Relaxed structures: F-43m BeTe(110) on P63/mmc MoSe2(0001)

5 cells of BeTe(110) on 12 of MoSe2(0001), with [1-1-1] along [11-20]; the film is strained by +1.6% and −0.5% in the plane and +0.0% along its normal. The learned potential PET-MAD placed the film on the substrate, for up to three pairs of terminations. DFT then relaxed up to 6 Å on each side of the interface, with the rest of the substrate held and the rest of the film rigid, and the same atoms of each slab alone.

The interface (50 Be, 48 Mo, 96 Se and 50 Te atoms), relaxed in r2SCAN+rVV10:
244
Lattice="-9.9299 0 0 3.31 -11.466 0 0 0 60.48" pbc="T T F"
Se -4.96 -10.511 7.869
Se -1.65 -10.511 7.869
Se 1.66 -10.511 7.869
Se -6.615 -7.644 7.869
Se -3.305 -7.644 7.869
Se 0.005 -7.644 7.869
Se -8.27 -4.778 7.869
Se -4.96 -4.778 7.869
Se -1.65 -4.778 7.869
Se -6.615 -1.911 7.869
Se -3.305 -1.911 7.869
Se 0.005 -1.911 7.869
Mo -6.617 -9.556 9.524
Mo -3.307 -9.556 9.524
Mo 0.003 -9.556 9.524
Mo -4.962 -6.689 9.524
Mo -1.652 -6.689 9.524
Mo 1.658 -6.689 9.524
Mo -6.617 -3.823 9.524
Mo -3.307 -3.823 9.524
Mo 0.003 -3.823 9.524
Mo -8.272 -0.956 9.524
Mo -4.962 -0.956 9.524
Mo -1.652 -0.956 9.524
Se -4.962 -10.512 11.173
Se -1.653 -10.512 11.173
Se 1.657 -10.512 11.173
Se -6.618 -7.646 11.173
Se -3.308 -7.646 11.173
Se 0.002 -7.646 11.173
Se -8.273 -4.779 11.173
Se -4.962 -4.779 11.173
Se -1.653 -4.779 11.173
Se -6.617 -1.913 11.173
Se -3.307 -1.913 11.173
Se 0.002 -1.913 11.173
Se -6.62 -9.555 14.458
Se -3.31 -9.555 14.458
Se 0 -9.555 14.458
Se -4.965 -6.688 14.458
Se -1.655 -6.688 14.458
Se 1.655 -6.688 14.458
Se -6.62 -3.822 14.458
Se -3.31 -3.822 14.458
Se 0 -3.822 14.458
Se -8.275 -0.956 14.458
Se -4.965 -0.956 14.458
Se -1.655 -0.956 14.458
Mo -4.965 -10.51 16.117
Mo -1.655 -10.51 16.117
Mo 1.655 -10.51 16.117
Mo -6.62 -7.644 16.117
Mo -3.31 -7.644 16.117
Mo 0 -7.644 16.117
Mo -8.275 -4.777 16.117
Mo -4.965 -4.777 16.117
Mo -1.655 -4.777 16.117
Mo -6.62 -1.911 16.117
Mo -3.31 -1.911 16.117
Mo 0 -1.911 16.117
Se -6.62 -9.555 17.776
Se -3.31 -9.555 17.776
Se 0 -9.555 17.776
Se -4.965 -6.688 17.776
Se -1.655 -6.688 17.776
Se 1.655 -6.688 17.776
Se -6.62 -3.822 17.776
Se -3.31 -3.822 17.776
Se 0 -3.822 17.776
Se -8.275 -0.956 17.776
Se -4.965 -0.956 17.776
Se -1.655 -0.956 17.776
Se -4.965 -10.51 21.02
Se -1.655 -10.51 21.02
Se 1.655 -10.51 21.02
Se -6.62 -7.644 21.02
Se -3.31 -7.644 21.02
Se 0 -7.644 21.02
Se -8.275 -4.777 21.02
Se -4.965 -4.777 21.02
Se -1.655 -4.777 21.02
Se -6.62 -1.911 21.02
Se -3.31 -1.911 21.02
Se 0 -1.911 21.02
Mo -6.62 -9.555 22.68
Mo -3.31 -9.555 22.68
Mo 0 -9.555 22.68
Mo -4.965 -6.688 22.68
Mo -1.655 -6.688 22.68
Mo 1.655 -6.688 22.68
Mo -6.62 -3.822 22.68
Mo -3.31 -3.822 22.68
Mo 0 -3.822 22.68
Mo -8.275 -0.956 22.68
Mo -4.965 -0.956 22.68
Mo -1.655 -0.956 22.68
Se -4.965 -10.51 24.339
Se -1.655 -10.51 24.339
Se 1.655 -10.51 24.339
Se -6.62 -7.644 24.339
Se -3.31 -7.644 24.339
Se 0 -7.644 24.339
Se -8.275 -4.777 24.339
Se -4.965 -4.777 24.339
Se -1.655 -4.777 24.339
Se -6.62 -1.911 24.339
Se -3.31 -1.911 24.339
Se 0 -1.911 24.339
Se -3.319 -9.552 27.579
Se -6.629 -9.547 27.597
Se 0.007 -9.543 27.593
Se -4.977 -6.683 27.582
Se -1.657 -6.682 27.588
Se 1.648 -6.678 27.6
Se -6.63 -3.816 27.586
Se -3.309 -3.815 27.586
Se -0.002 -3.813 27.599
Se -8.29 -0.948 27.591
Se -4.968 -0.949 27.577
Se -1.658 -0.947 27.6
Mo -4.971 -10.504 29.247
Mo -1.654 -10.502 29.231
Mo -3.322 -7.639 29.234
Mo -4.966 -4.772 29.236
Mo -1.659 -4.771 29.247
Mo -6.626 -1.898 29.236
Mo -3.321 -1.906 29.246
Mo 1.651 -10.502 29.261
Mo -6.625 -7.633 29.251
Mo -0.007 -7.637 29.255
Mo -8.28 -4.768 29.258
Mo -0.006 -1.906 29.258
Se -3.305 -9.552 30.882
Se -6.619 -9.542 30.909
Se -0.011 -9.549 30.915
Se -4.968 -6.676 30.903
Se -1.677 -6.686 30.888
Se 1.651 -6.681 30.917
Se -6.609 -3.805 30.885
Se -3.317 -3.819 30.903
Se -0.008 -3.817 30.919
Se -1.671 -0.957 30.907
Se -8.275 -0.947 30.912
Se -4.978 -0.938 30.889
Te 2.563 -11.177 34.431
Te -4.065 -8.867 34.441
Te -7.374 -4.3 34.45
Te -4.045 -2.017 34.436
Te -0.734 -6.585 34.453
Be -5.066 -10.946 35.023
Be -1.759 -8.651 35.028
Be 1.561 -6.369 35.045
Be -5.069 -4.076 35.034
Be -1.748 -1.782 35.031
Be 1.784 -10.126 36.506
Be -4.837 -7.83 36.52
Be -1.526 -5.535 36.518
Be -8.148 -3.243 36.518
Be -4.836 -0.951 36.501
Te -0.687 -10.121 36.557
Te -7.303 -7.833 36.571
Te -3.996 -5.535 36.568
Te -0.685 -3.241 36.57
Te -7.306 -0.947 36.557
Te 2.61 -11.252 38.54
Te -4.007 -8.96 38.544
Te -0.7 -6.666 38.545
Te -7.319 -4.371 38.545
Te -4.011 -2.076 38.539
Be -4.846 -11.258 38.559
Be -1.536 -8.965 38.56
Be 1.772 -6.67 38.563
Be -4.847 -4.375 38.563
Be -1.539 -2.082 38.563
Te -0.696 -10.111 40.539
Be 1.775 -10.114 40.54
Te -7.316 -7.818 40.539
Be -4.845 -7.821 40.54
Te -4.006 -5.525 40.539
Be -1.535 -5.528 40.54
Be -8.155 -3.235 40.54
Te -0.696 -3.232 40.539
Te -7.316 -0.938 40.539
Be -4.845 -0.942 40.54
Be -4.845 -11.261 42.536
Te 2.614 -11.258 42.534
Te -4.006 -8.965 42.534
Be -1.535 -8.968 42.536
Te -0.696 -6.671 42.534
Be 1.775 -6.675 42.536
Te -7.316 -4.378 42.534
Be -4.845 -4.381 42.536
Te -4.006 -2.085 42.534
Be -1.535 -2.088 42.536
Te -0.696 -10.111 44.53
Be 1.775 -10.114 44.531
Te -7.316 -7.818 44.53
Be -4.845 -7.821 44.531
Te -4.006 -5.525 44.53
Be -1.535 -5.528 44.531
Be -8.155 -3.235 44.531
Te -0.696 -3.232 44.53
Te -7.316 -0.938 44.53
Be -4.845 -0.942 44.531
Be -4.845 -11.261 46.526
Te 2.614 -11.258 46.525
Te -4.006 -8.965 46.525
Be -1.535 -8.968 46.526
Te -0.696 -6.671 46.525
Be 1.775 -6.675 46.526
Te -7.316 -4.378 46.525
Be -4.845 -4.381 46.526
Te -4.006 -2.085 46.525
Be -1.535 -2.088 46.526
Te -0.703 -10.105 48.517
Be 1.765 -10.105 48.495
Te -7.323 -7.812 48.517
Be -4.855 -7.812 48.495
Te -4.013 -5.518 48.517
Be -1.545 -5.519 48.495
Be -8.165 -3.225 48.495
Te -0.703 -3.225 48.517
Te -7.323 -0.932 48.517
Be -4.855 -0.932 48.495
Te 2.614 -11.26 50.485
Te -4.006 -8.967 50.485
Te -0.696 -6.674 50.485
Te -7.316 -4.381 50.485
Te -4.006 -2.087 50.485
Be -4.843 -11.267 50.557
Be -1.533 -8.974 50.557
Be 1.777 -6.681 50.557
Be -4.843 -4.387 50.557
Be -1.533 -2.094 50.557
Be 1.532 -9.774 51.998
Be -5.088 -7.481 51.998
Be -1.778 -5.188 51.998
Be -8.398 -2.895 51.998
Be -5.088 -0.601 51.998
Te -0.754 -10.02 52.627
Te -7.374 -7.727 52.627
Te -4.064 -5.434 52.627
Te -0.754 -3.14 52.627
Te -7.374 -0.847 52.627

The strained slab of F-43m BeTe(110) alone (50 Be and 50 Te atoms), relaxed in r2SCAN+rVV10:
100
Lattice="-9.9299 0 0 3.31 -11.466 0 0 0 32" pbc="T T F"
Te 2.558 -11.17 6.906
Te -4.06 -8.876 6.906
Te -0.752 -6.582 6.904
Te -7.372 -4.288 6.907
Te -4.063 -1.994 6.906
Be -5.085 -10.925 7.537
Be -1.774 -8.632 7.537
Be 1.535 -6.337 7.536
Be -5.085 -4.043 7.537
Be -1.776 -1.752 7.535
Te -0.691 -10.116 9.049
Be 1.781 -10.121 8.976
Te -7.311 -7.821 9.048
Be -4.838 -7.827 8.975
Te -4.001 -5.527 9.049
Be -1.528 -5.536 8.975
Be -8.151 -3.242 8.976
Te -0.694 -3.235 9.048
Te -7.314 -0.942 9.049
Be -4.841 -0.947 8.976
Be -4.849 -11.254 11.039
Te 2.612 -11.253 11.015
Te -4.008 -8.96 11.014
Be -1.539 -8.962 11.038
Te -0.697 -6.668 11.014
Be 1.771 -6.668 11.039
Te -7.318 -4.374 11.016
Be -4.849 -4.374 11.04
Te -4.008 -2.079 11.015
Be -1.539 -2.081 11.039
Te -0.691 -10.113 13.008
Be 1.78 -10.117 13.009
Te -7.31 -7.82 13.008
Be -4.84 -7.823 13.009
Te -4 -5.527 13.008
Be -1.53 -5.53 13.009
Be -8.15 -3.237 13.009
Te -0.691 -3.234 13.008
Te -7.311 -0.94 13.008
Be -4.84 -0.944 13.009
Be -4.84 -11.263 15.004
Te 2.619 -11.26 15.003
Te -4 -8.967 15.003
Be -1.53 -8.97 15.004
Te -0.691 -6.673 15.003
Be 1.78 -6.677 15.004
Te -7.31 -4.38 15.003
Be -4.84 -4.384 15.004
Te -4 -2.087 15.003
Be -1.53 -2.09 15.004
Te -0.691 -10.113 16.998
Be 1.78 -10.117 17
Te -7.31 -7.82 16.998
Be -4.84 -7.823 17
Te -4 -5.527 16.998
Be -1.53 -5.53 17
Be -8.15 -3.237 17
Te -0.691 -3.234 16.998
Te -7.311 -0.94 16.998
Be -4.84 -0.944 17
Be -4.84 -11.263 18.995
Te 2.619 -11.26 18.994
Te -4 -8.967 18.994
Be -1.53 -8.97 18.995
Te -0.691 -6.673 18.994
Be 1.78 -6.677 18.995
Te -7.31 -4.38 18.994
Be -4.84 -4.384 18.995
Te -4 -2.087 18.994
Be -1.53 -2.09 18.995
Te -0.698 -10.107 20.985
Be 1.771 -10.107 20.964
Te -7.318 -7.814 20.985
Be -4.849 -7.814 20.964
Te -4.008 -5.521 20.985
Be -1.539 -5.521 20.964
Be -8.159 -3.227 20.964
Te -0.698 -3.227 20.985
Te -7.318 -0.934 20.985
Be -4.849 -0.934 20.964
Be -4.837 -11.269 23.026
Te 2.619 -11.262 22.954
Te -4.001 -8.969 22.954
Be -1.527 -8.976 23.026
Te -0.691 -6.676 22.954
Be 1.783 -6.683 23.026
Te -7.311 -4.383 22.954
Be -4.837 -4.389 23.026
Te -4.001 -2.09 22.954
Be -1.527 -2.096 23.026
Be 1.537 -9.777 24.467
Be -5.083 -7.483 24.467
Be -1.773 -5.19 24.467
Be -8.393 -2.897 24.467
Be -5.083 -0.604 24.467
Te -0.749 -10.022 25.096
Te -7.369 -7.729 25.096
Te -4.059 -5.436 25.096
Te -0.749 -3.143 25.096
Te -7.369 -0.849 25.096
